Relaxed crystal structures

Tl3LuNb2O8 (P-3m1), relaxed in r2SCAN+rVV10:
{"group": "P-3m1", "cell": {"a": 6.09, "c": 7.582}, "sites": [["Tl", "1a", 0, 0, 0], ["Tl", "2d", "1/3", "2/3", 0.3118], ["Lu", "1b", 0, 0, 0.5], ["Nb", "2d", "1/3", "2/3", 0.7589], ["O", "2d", "1/3", "2/3", 0.9971], ["O", "6i", 0.1659, 0.8341, 0.679]]}

Tl2CuF4 (Cmce), relaxed in r2SCAN+rVV10:
{"group": "Cmce", "cell": {"a": 13.404, "b": 5.862, "c": 5.862}, "sites": [["Cu", "4a", 0, 0, 0], ["F", "8f", 0, 0.2307, 0.2307], ["F", "8d", 0.1431, 0, 0], ["Tl", "8d", 0.3539, 0, 0]]}

TlAlTi2O6 (Cmcm), relaxed in r2SCAN+rVV10:
{"group": "Cmcm", "cell": {"a": 3.726, "b": 16.293, "c": 8.749}, "sites": [["Tl", "4c", 0.5, 0.4731, 0.25], ["Al", "4c", 0, 0.3003, 0.25], ["Ti", "8f", 0, 0.3182, 0.5806], ["O", "8f", 0, 0.3772, 0.408], ["O", "4c", 0, 0.3866, 0.75], ["O", "4c", 0.5, 0.2777, 0.25], ["O", "8f", 0.5, 0.2824, 0.5869]]}

TlAlTi2O6 (C2/m), relaxed in r2SCAN+rVV10:
{"group": "C2/m", "cell": {"a": 16.189, "b": 3.722, "c": 8.756, "beta": 98.7}, "sites": [["Tl", "4i", 0.4779, 0.5, 0.2917], ["Al", "4i", 0.3013, 0, 0.2643], ["Ti", "4i", 0.3192, 0, 0.5991], ["Ti", "4i", 0.3199, 0, 0.9373], ["O", "4i", 0.3794, 0, 0.4445], ["O", "4i", 0.3794, 0, 0.1284], ["O", "4i", 0.3893, 0, 0.7879], ["O", "4i", 0.2781, 0.5, 0.2574], ["O", "4i", 0.2828, 0.5, 0.596], ["O", "4i", 0.2832, 0.5, 0.9222]]}

TlAl2AsO6 (P312), relaxed in r2SCAN+rVV10:
{"group": "P312", "cell": {"a": 4.862, "c": 6.678}, "sites": [["Tl", "1a", 0, 0, 0], ["Al", "1b", 0, 0, 0.5], ["Al", "1d", "1/3", "2/3", 0.5], ["As", "1f", "2/3", "1/3", 0.5], ["O", "6l", 0.3435, 0.0105, 0.6441]]}

TlAl2SbO6 (P-3), relaxed in r2SCAN+rVV10:
{"group": "P-3", "cell": {"a": 5.068, "c": 12.214}, "sites": [["Sb", "2d", "2/3", "1/3", 0.1871], ["Al", "2c", 0, 0, 0.1863], ["Al", "2d", "1/3", "2/3", 0.1729], ["Tl", "2d", "1/3", "2/3", 0.4254], ["O", "6g", 0.0119, 0.3377, 0.27], ["O", "6g", 0.3237, 0.3287, 0.1104]]}

TlAl2SbO6 (C2/m), relaxed in r2SCAN+rVV10:
{"group": "C2/m", "cell": {"a": 5.054, "b": 8.739, "c": 6.819, "beta": 102.11}, "sites": [["Sb", "2a", 0, 0, 0], ["Al", "4g", 0, 0.3328, 0], ["Tl", "2d", 0, 0.5, 0.5], ["O", "4i", 0.6989, 0, 0.1467], ["O", "8j", 0.2135, 0.1706, 0.147]]}

LiTlAs2O6 (P-3), relaxed in r2SCAN+rVV10:
{"group": "P-3", "cell": {"a": 4.84, "c": 12.324}, "sites": [["Li", "2d", "1/3", "2/3", 0.04], ["As", "2c", 0, 0, 0.1874], ["As", "2d", "2/3", "1/3", 0.1938], ["Tl", "2d", "1/3", "2/3", 0.4088], ["O", "6g", 0.7163, 0.6696, 0.2745], ["O", "6g", 0.9586, 0.6612, 0.1072]]}

TlAl2AsO6 (P-3), relaxed in r2SCAN+rVV10:
{"group": "P-3", "cell": {"a": 4.856, "c": 11.924}, "sites": [["Al", "2d", "1/3", "2/3", 0.0243], ["Al", "2c", 0, 0, 0.1777], ["As", "2d", "2/3", "1/3", 0.2048], ["Tl", "2d", "1/3", "2/3", 0.4067], ["O", "6g", 0.7094, 0.6713, 0.2661], ["O", "6g", 0.9683, 0.6382, 0.0887]]}

TlAlTi2O6 (Cm), relaxed in r2SCAN+rVV10:
{"group": "Cm", "cell": {"a": 16.484, "b": 3.716, "c": 8.765, "beta": 100.61}, "sites": [["Tl", "2a", 0.477, 0.5, 0.098], ["Tl", "2a", 0.5, 0.5, 0.5471], ["Al", "2a", 0.3088, 0, 0.105], ["Al", "2a", 0.3169, 0, 0.7814], ["Ti", "2a", 0.3207, 0, 0.4429], ["Ti", "2a", 0.1884, 0.5, 0.8998], ["Ti", "2a", 0.1853, 0.5, 0.23], ["Ti", "2a", 0.1917, 0.5, 0.5699], ["O", "2a", 0.3799, 0, -0.0291], ["O", "2a", 0.3819, 0, 0.2952], ["O", "2a", 0.3848, 0, 0.6338], ["O", "2a", 0.2805, 0.5, 0.0994], ["O", "2a", 0.2842, 0.5, 0.7661], ["O", "2a", 0.2828, 0.5, 0.4309], ["O", "2a", 0.1173, 0.5, 0.0399], ["O", "2a", 0.1184, 0.5, 0.7067], ["O", "2a", 0.1199, 0.5, 0.3799], ["O", "2a", 0.2209, 0, 0.9111], ["O", "2a", 0.2196, 0, 0.2388], ["O", "2a", 0.2228, 0, 0.5836]]}

TlAl2AsO6 (C2/m), relaxed in r2SCAN+rVV10:
{"group": "C2/m", "cell": {"a": 4.865, "b": 8.431, "c": 6.822, "beta": 102.26}, "sites": [["As", "2a", 0, 0, 0], ["Al", "4g", 0, 0.3329, 0], ["Tl", "2d", 0, 0.5, 0.5], ["O", "4i", 0.7196, 0, 0.1443], ["O", "8j", 0.2046, 0.1611, 0.1443]]}

TlAlTi2O6 (Immm), relaxed in r2SCAN+rVV10:
{"group": "Immm", "cell": {"a": 3.723, "b": 8.75, "c": 16.12}, "sites": [["Tl", "4g", 0, 0.2413, 0], ["Al", "4i", 0, 0, 0.309], ["Ti", "8l", 0, 0.3333, 0.3154], ["O", "4j", 0.5, 0, 0.1137], ["O", "4j", 0.5, 0, 0.2818], ["O", "8l", 0, 0.1616, 0.2194], ["O", "8l", 0, 0.1653, 0.3802]]}

TlAl2AsO6 (P312), relaxed in r2SCAN:
{"group": "P312", "cell": {"a": 4.873, "c": 6.748}, "sites": [["Tl", "1a", 0, 0, 0], ["Al", "1b", 0, 0, 0.5], ["Al", "1d", "1/3", "2/3", 0.5], ["As", "1f", "2/3", "1/3", 0.5], ["O", "6l", 0.3436, 0.0106, 0.6425]]}

TlAl2AsO6 (I-4), relaxed in r2SCAN+rVV10:
{"group": "I-4", "cell": {"a": 5.371, "c": 23.193}, "sites": [["As", "2a", 0, 0, 0], ["As", "2c", 0, 0.5, 0.25], ["Al", "4f", 0, 0.5, 0.912], ["Al", "4e", 0, 0, 0.331], ["Tl", "4f", 0, 0.5, 0.0907], ["O", "8g", 0.2473, 0.0841, 0.0398], ["O", "8g", 0.59, 0.2557, 0.1259], ["O", "8g", 0.2363, 0.3986, 0.209]]}

TlAl2AsO6 (Cmcm), relaxed in r2SCAN+rVV10:
{"group": "Cmcm", "cell": {"a": 8.431, "b": 4.865, "c": 13.326}, "sites": [["As", "4a", 0, 0, 0], ["Al", "8e", 0.333, 0, 0], ["Tl", "4c", 0, 0.3474, 0.25], ["O", "8f", 0, 0.6767, 0.0722], ["O", "16h", 0.1611, 0.1615, 0.0722]]}
